Relaxed structures: BeAl2Te4

In BeAl2Te4, every Be atom was replaced by Mg, Zn or Cd. Each began in the structure of BeAl2Te4, and the atoms and the lattice relaxed within its symmetry.

BeAl2Te4 (I-4), relaxed in LDA (VASP):
{"group": "I-4", "cell": {"a": 5.774, "c": 11.583}, "sites": [["Al", "2b", 0, 0, 0.5], ["Al", "2d", 0, 0.5, 0.75], ["Be", "2a", 0, 0, 0], ["Te", "8g", 0.2157, 0.2563, 0.1289]]}

MgAl2Te4 (I-4), relaxed in PBEsol (our DFT code):
{"group": "I-4", "cell": {"a": 6.157, "c": 11.723}, "sites": [["Al", "2b", 0, 0, 0.5], ["Al", "2d", 0, 0.5, 0.75], ["Mg", "2a", 0, 0, 0], ["Te", "8g", 0.226, 0.7502, 0.3621]]}

MgAl2Te4 (I-4), relaxed in LDA (VASP):
{"group": "I-4", "cell": {"a": 6.091, "c": 11.682}, "sites": [["Al", "2b", 0, 0, 0.5], ["Al", "2d", 0, 0.5, 0.75], ["Mg", "2a", 0, 0, 0], ["Te", "8g", 0.2246, 0.7472, 0.3617]]}

MgAl2Te4 (I-4), relaxed in N12 (VASP):
{"group": "I-4", "cell": {"a": 6.183, "c": 11.683}, "sites": [["Al", "2b", 0, 0, 0.5], ["Al", "2d", 0, 0.5, 0.75], ["Mg", "2a", 0, 0, 0], ["Te", "8g", 0.2307, 0.7562, 0.3643]]}

ZnAl2Te4 (I-4), relaxed in r2SCAN (our DFT code):
{"group": "I-4", "cell": {"a": 6.043, "c": 11.904}, "sites": [["Al", "2b", 0, 0, 0.5], ["Al", "2d", 0, 0.5, 0.75], ["Te", "8g", 0.2371, 0.7412, 0.3682], ["Zn", "2a", 0, 0, 0]]}

ZnAl2Te4 (I-4), relaxed in LDA (VASP):
{"group": "I-4", "cell": {"a": 5.909, "c": 11.701}, "sites": [["Al", "2b", 0, 0, 0.5], ["Al", "2d", 0, 0.5, 0.75], ["Te", "8g", 0.2307, 0.2691, 0.1345], ["Zn", "2a", 0, 0, 0]]}

ZnAl2Te4 (I-4), relaxed in N12 (VASP):
{"group": "I-4", "cell": {"a": 5.995, "c": 11.766}, "sites": [["Al", "2b", 0, 0, 0.5], ["Al", "2d", 0, 0.5, 0.75], ["Te", "8g", 0.2351, 0.741, 0.3671], ["Zn", "2a", 0, 0, 0]]}

CdAl2Te4 (I-4), relaxed in r2SCAN (our DFT code):
{"group": "I-4", "cell": {"a": 6.244, "c": 11.871}, "sites": [["Al", "2b", 0, 0, 0.5], ["Al", "2d", 0, 0.5, 0.75], ["Cd", "2a", 0, 0, 0], ["Te", "8g", 0.2288, 0.7581, 0.3635]]}

CdAl2Te4 (I-4), relaxed in N12 (VASP):
{"group": "I-4", "cell": {"a": 6.188, "c": 11.743}, "sites": [["Al", "2b", 0, 0, 0.5], ["Al", "2d", 0, 0.5, 0.75], ["Cd", "2a", 0, 0, 0], ["Te", "8g", 0.227, 0.7578, 0.3624]]}
